Relaxed crystal structures

Sc3Sn7 (Cmmm), relaxed in r2SCAN:
{"group": "Cmmm", "cell": {"a": 4.297, "b": 25.705, "c": 4.299}, "sites": [["Sc", "2a", 0, 0, 0], ["Sc", "4j", 0, 0.3106, 0.5], ["Sn", "2c", 0.5, 0, 0.5], ["Sn", "4i", 0, 0.211, 0], ["Sn", "4i", 0, 0.4019, 0], ["Sn", "4j", 0, 0.098, 0.5]]}

BaScSn (P4/nmm), relaxed in r2SCAN:
{"group": "P4/nmm", "origin": 2, "cell": {"a": 4.855, "c": 8.773}, "sites": [["Sc", "2a", 0.75, 0.25, 0], ["Sn", "2c", 0.25, 0.25, 0.2098], ["Ba", "2c", 0.25, 0.25, 0.6552]]}

BaScSn (P4/nmm), relaxed in PBE:
{"group": "P4/nmm", "origin": 2, "cell": {"a": 5, "c": 8.274}, "sites": [["Sc", "2a", 0.75, 0.25, 0], ["Sn", "2c", 0.25, 0.25, 0.2014], ["Ba", "2c", 0.25, 0.25, 0.6566]]}

BaSc2Sn2 (I4/mmm), relaxed in r2SCAN:
{"group": "I4/mmm", "cell": {"a": 4.888, "c": 13.085}, "sites": [["Ba", "2a", 0, 0, 0], ["Sc", "4d", 0, 0.5, 0.25], ["Sn", "4e", 0, 0, 0.3755]]}

BaScSn (I4/mmm), relaxed in r2SCAN:
{"group": "I4/mmm", "cell": {"a": 4.781, "c": 18.133}, "sites": [["Sc", "4c", 0, 0.5, 0], ["Sn", "4e", 0, 0, 0.109], ["Ba", "4e", 0, 0, 0.3293]]}

SrScSn (I4/mmm), relaxed in r2SCAN:
{"group": "I4/mmm", "cell": {"a": 4.683, "c": 17.102}, "sites": [["Sc", "4c", 0, 0.5, 0], ["Sn", "4e", 0, 0, 0.1172], ["Sr", "4e", 0, 0, 0.3277]]}

Ba2ScSn2 (Cmmm), relaxed in r2SCAN:
{"group": "Cmmm", "cell": {"a": 4.759, "b": 30.952, "c": 4.976}, "sites": [["Sc", "2b", 0.5, 0, 0], ["Sc", "2d", 0, 0, 0.5], ["Sn", "4i", 0, 0.0637, 0], ["Ba", "4j", 0, 0.4017, 0.5], ["Ba", "4i", 0, 0.1918, 0], ["Sn", "4j", 0, 0.2789, 0.5]]}

Ba3Sc4Sn4 (I4/mmm), relaxed in r2SCAN:
{"group": "I4/mmm", "cell": {"a": 4.912, "c": 30.065}, "sites": [["Ba", "2a", 0, 0, 0], ["Ba", "4e", 0, 0, 0.2941], ["Sc", "8g", 0, 0.5, 0.1087], ["Sn", "4e", 0, 0, 0.4451], ["Sn", "4e", 0, 0, 0.1679]]}

Sr2ScSn2 (Cmmm), relaxed in r2SCAN:
{"group": "Cmmm", "cell": {"a": 4.64, "b": 29.14, "c": 4.838}, "sites": [["Sc", "2b", 0.5, 0, 0], ["Sc", "2d", 0, 0, 0.5], ["Sn", "4i", 0, 0.0689, 0], ["Sr", "4j", 0, 0.4012, 0.5], ["Sr", "4i", 0, 0.1925, 0], ["Sn", "4j", 0, 0.2815, 0.5]]}

Sr2ScSn2 (Cmmm), relaxed in PBE:
{"group": "Cmmm", "cell": {"a": 4.647, "b": 29.277, "c": 4.848}, "sites": [["Sc", "2b", 0.5, 0, 0], ["Sc", "2d", 0, 0, 0.5], ["Sn", "4i", 0, 0.0688, 0], ["Sr", "4j", 0, 0.4015, 0.5], ["Sr", "4i", 0, 0.1921, 0], ["Sn", "4j", 0, 0.282, 0.5]]}

Sr2ScSn2 (Cmcm), relaxed in r2SCAN:
{"group": "Cmcm", "cell": {"a": 4.869, "b": 28.815, "c": 4.685}, "sites": [["Sc", "4c", 0, 0.7498, 0.25], ["Sn", "4c", 0, 0.1845, 0.25], ["Sn", "4c", 0, 0.468, 0.25], ["Sr", "4c", 0, 0.349, 0.25], ["Sr", "4c", 0, 0.0581, 0.25]]}

Sr2ScSn2 (P4/mbm), relaxed in r2SCAN:
{"group": "P4/mbm", "cell": {"a": 7.942, "c": 5.123}, "sites": [["Sc", "2a", 0, 0, 0], ["Sn", "4g", 0.1333, 0.6333, 0], ["Sr", "4h", 0.3312, 0.8312, 0.5]]}
